Relaxed structures: Be4CoAl

One point defect at a time was put into Be4CoAl: Be-on-Al antisite; Co vacancy. The perfect cell has 48 atoms. Its lattice was held, and the atoms relaxed.

Be4CoAl (F-43m), relaxed in r2SCAN (our DFT code):
{"group": "F-43m", "cell": {"a": 5.936}, "sites": [["Al", "4d", 0.25, 0.25, 0.75], ["Be", "16e", 0.1259, 0.1259, 0.3741], ["Co", "4a", 0, 0, 0]]}

Be4CoAl (F-43m), relaxed in r2SCAN+rVV10 (our DFT code):
{"group": "F-43m", "cell": {"a": 5.931}, "sites": [["Al", "4d", 0.25, 0.25, 0.75], ["Be", "16e", 0.1259, 0.1259, 0.3741], ["Co", "4a", 0, 0, 0]]}

Be4CoAl (F-43m), relaxed in TM (VASP):
{"group": "F-43m", "cell": {"a": 5.913}, "sites": [["Al", "4d", 0.25, 0.25, 0.75], ["Be", "16e", 0.1259, 0.1259, 0.3741], ["Co", "4a", 0, 0, 0]]}

A neutral Be-on-Al antisite in Be4CoAl (F-43m), 48-atom cell, relaxed in r2SCAN (our DFT code):
{"group": "F-43m", "cell": {"a": 11.873}, "sites": [["Al", "4c", 0.25, 0.25, 0.25], ["Al", "24f", 0, 0, 0.2496], ["Be", "4d", 0.25, 0.25, 0.75], ["Be", "16e", 0.0621, 0.0621, 0.4379], ["Be", "16e", 0.0625, 0.0625, 0.9375], ["Be", "48h", 0.0614, 0.1881, 0.3119], ["Be", "48h", 0.0651, 0.1892, 0.8108], ["Co", "16e", 0.125, 0.125, 0.125], ["Co", "16e", 0.1251, 0.1251, 0.6251]]}

A neutral Be-on-Al antisite in Be4CoAl (F-43m), 48-atom cell, relaxed in PBEsol (our DFT code):
{"group": "F-43m", "cell": {"a": 11.851}, "sites": [["Al", "4c", 0.25, 0.25, 0.25], ["Al", "24f", 0, 0, 0.2496], ["Be", "4d", 0.25, 0.25, 0.75], ["Be", "16e", 0.0621, 0.0621, 0.4379], ["Be", "16e", 0.0625, 0.0625, 0.9375], ["Be", "48h", 0.0614, 0.1881, 0.3119], ["Be", "48h", 0.0652, 0.1892, 0.8108], ["Co", "16e", 0.125, 0.125, 0.125], ["Co", "16e", 0.1252, 0.1252, 0.6252]]}

A neutral Be-on-Al antisite in Be4CoAl (F-43m), 48-atom cell, relaxed in r2SCAN+rVV10 (our DFT code):
{"group": "F-43m", "cell": {"a": 11.861}, "sites": [["Al", "4c", 0.25, 0.25, 0.25], ["Al", "24f", 0, 0, 0.2496], ["Be", "4d", 0.25, 0.25, 0.75], ["Be", "16e", 0.0621, 0.0621, 0.4379], ["Be", "16e", 0.0625, 0.0625, 0.9375], ["Be", "48h", 0.0614, 0.1881, 0.3119], ["Be", "48h", 0.0651, 0.1892, 0.8108], ["Co", "16e", 0.125, 0.125, 0.125], ["Co", "16e", 0.1251, 0.1251, 0.6251]]}

A neutral Be-on-Al antisite in Be4CoAl (F-43m), 48-atom cell, relaxed in TM (VASP):
{"group": "F-43m", "cell": {"a": 11.826}, "sites": [["Al", "4c", 0.25, 0.25, 0.25], ["Al", "24f", 0, 0, 0.2496], ["Be", "4d", 0.25, 0.25, 0.75], ["Be", "16e", 0.0621, 0.0621, 0.4379], ["Be", "16e", 0.0625, 0.0625, 0.9375], ["Be", "48h", 0.0614, 0.1881, 0.3119], ["Be", "48h", 0.0652, 0.1892, 0.8108], ["Co", "16e", 0.1251, 0.1251, 0.1251], ["Co", "16e", 0.1254, 0.1254, 0.6254]]}

A neutral Co vacancy in Be4CoAl (F-43m), 48-atom cell, spin-polarized, relaxed in r2SCAN (our DFT code):
{"group": "F-43m", "cell": {"a": 11.873}, "sites": [["Al", "16e", 0.1245, 0.1245, 0.6245], ["Al", "16e", 0.1246, 0.1246, 0.1246], ["Be", "16e", 0.1873, 0.1873, 0.3127], ["Be", "16e", 0.1874, 0.1874, 0.8126], ["Be", "48h", 0.0632, 0.0632, 0.3123], ["Be", "48h", 0.065, 0.065, 0.8103], ["Co", "4b", 0, 0, 0.5], ["Co", "24g", 0.0005, 0.25, 0.75]]}

A neutral Co vacancy in Be4CoAl (F-43m), 48-atom cell, spin-polarized, relaxed in PBEsol (our DFT code):
{"group": "F-43m", "cell": {"a": 11.851}, "sites": [["Al", "16e", 0.1244, 0.1244, 0.1244], ["Al", "16e", 0.1245, 0.1245, 0.6245], ["Be", "16e", 0.1872, 0.1872, 0.3128], ["Be", "16e", 0.1874, 0.1874, 0.8126], ["Be", "48h", 0.0632, 0.0632, 0.3124], ["Be", "48h", 0.065, 0.065, 0.8103], ["Co", "4b", 0, 0, 0.5], ["Co", "24g", 0.0005, 0.25, 0.75]]}

A neutral Co vacancy in Be4CoAl (F-43m), 48-atom cell, spin-polarized, relaxed in r2SCAN+rVV10 (our DFT code):
{"group": "F-43m", "cell": {"a": 11.861}, "sites": [["Al", "16e", 0.1245, 0.1245, 0.6245], ["Al", "16e", 0.1246, 0.1246, 0.1246], ["Be", "16e", 0.1873, 0.1873, 0.3127], ["Be", "16e", 0.1874, 0.1874, 0.8126], ["Be", "48h", 0.0632, 0.3124, 0.0632], ["Be", "48h", 0.065, 0.065, 0.8103], ["Co", "4b", 0, 0, 0.5], ["Co", "24g", 0.0005, 0.25, 0.75]]}

A neutral Co vacancy in Be4CoAl (F-43m), 48-atom cell, spin-polarized, relaxed in TM (VASP):
{"group": "F-43m", "cell": {"a": 11.826}, "sites": [["Al", "16e", 0.1243, 0.1243, 0.1243], ["Al", "16e", 0.1245, 0.1245, 0.6245], ["Be", "16e", 0.1873, 0.1873, 0.3127], ["Be", "16e", 0.1874, 0.1874, 0.8126], ["Be", "48h", 0.0632, 0.0632, 0.3124], ["Be", "48h", 0.0649, 0.0649, 0.8104], ["Co", "4b", 0, 0, 0.5], ["Co", "24g", 0.0005, 0.25, 0.75]]}
